Relaxed crystal structures

Co6C13O12S2 (Cc), relaxed in r2SCAN+rVV10:
{"group": "Cc", "cell": {"a": 15.828, "b": 9.089, "c": 15.505, "beta": 116.8}, "sites": [["Co", "4a", 0, 0.0974, 0], ["Co", "4a", 0.0004, 0.3273, 0.1847], ["Co", "4a", 0.0269, 0.3485, 0.9681], ["Co", "4a", 0.1077, 0.1398, 0.186], ["Co", "4a", 0.1317, 0.3921, 0.1539], ["Co", "4a", 0.3946, 0.2103, 0.4987], ["C", "4a", 0.0093, 0.4622, 0.445], ["C", "4a", 0.0271, 0.2651, 0.0819], ["C", "4a", 0.062, 0.0033, 0.7286], ["C", "4a", 0.0858, 0.0017, 0.9796], ["C", "4a", 0.1144, 0.3297, 0.9278], ["C", "4a", 0.1307, 0.4137, 0.6557], ["C", "4a", 0.21, 0.0496, 0.1949], ["C", "4a", 0.2373, 0.3694, 0.1443], ["C", "4a", 0.3076, 0.3066, 0.517], ["C", "4a", 0.3346, 0.041, 0.4617], ["C", "4a", 0.4286, 0.2705, 0.7256], ["C", "4a", 0.4369, 0.4432, 0.0093], ["C", "4a", 0.4613, 0.0079, 0.1844], ["O", "4a", 0.0005, 0.3381, 0.4312], ["O", "4a", 0.0327, 0.0935, 0.7589], ["O", "4a", 0.1405, 0.0639, 0.4664], ["O", "4a", 0.1313, 0.2879, 0.6568], ["O", "4a", 0.169, 0.3253, 0.8986], ["O", "4a", 0.2504, 0.3657, 0.5299], ["O", "4a", 0.2757, 0.0127, 0.7022], ["O", "4a", 0.2942, 0.0662, 0.932], ["O", "4a", 0.305, 0.3563, 0.1361], ["O", "4a", 0.3819, 0.3342, 0.7512], ["O", "4a", 0.3963, 0.3425, 0.014], ["O", "4a", 0.4385, 0.1272, 0.1839], ["S", "4a", 0.147, 0.3142, 0.2918], ["S", "4a", 0.4069, 0.2828, 0.3722]]}

Li2Co3NbO8 (P4332), relaxed in r2SCAN+rVV10:
{"group": "P4_332", "cell": {"a": 8.09}, "sites": [["Li", "8c", -0.0079, -0.0079, -0.0079], ["Nb", "4b", 0.625, 0.625, 0.625], ["Co", "12d", 0.125, 0.3773, 0.8727], ["O", "8c", 0.391, 0.391, 0.391], ["O", "24e", 0.1374, 0.8625, 0.129]]}

Li2CoAlO4 (C2/m), relaxed in r2SCAN+rVV10:
{"group": "C2/m", "cell": {"a": 9.497, "b": 2.795, "c": 4.83, "beta": 99.75}, "sites": [["Li", "4i", 0.2557, 0, 0.7553], ["Co", "2a", 0, 0, 0], ["Al", "2d", 0, 0.5, 0.5], ["O", "4i", 0.1096, 0, 0.3738], ["O", "4i", 0.3908, 0, 0.1332]]}

CoNbO4 (C2/m), relaxed in r2SCAN+rVV10:
{"group": "C2/m", "cell": {"a": 12.047, "b": 3.785, "c": 6.432, "beta": 107.82}, "sites": [["Co", "4i", 0.2048, 0, 0.3281], ["Nb", "4i", 0.1047, 0, 0.7371], ["O", "4i", 0.0574, 0, 0.3628], ["O", "4i", 0.1438, 0, 0.0279], ["O", "4i", 0.2638, 0, 0.6391], ["O", "4i", 0.3585, 0, 0.3029]]}

CoNbO4 (I41md), relaxed in r2SCAN+rVV10:
{"group": "I4_1md", "cell": {"a": 6.465, "c": 5.823}, "sites": [["Co", "4a", 0, 0, 0], ["Nb", "4a", 0, 0, 0.5151], ["O", "8b", 0, 0.2929, -0.0022], ["O", "8b", 0, 0.3069, 0.488]]}

La2CoGaO6 (Pmma), relaxed in r2SCAN+rVV10:
{"group": "Pmma", "cell": {"a": 7.595, "b": 5.407, "c": 5.478}, "sites": [["La", "2e", 0.25, 0, 0.4939], ["La", "2f", 0.25, 0.5, 0.0006], ["Co", "2a", 0, 0, 0], ["Ga", "2d", 0, 0.5, 0.5], ["O", "2e", 0.25, 0, 0.9289], ["O", "2f", 0.25, 0.5, 0.5557], ["O", "8l", 0.0331, 0.2472, 0.2454]]}
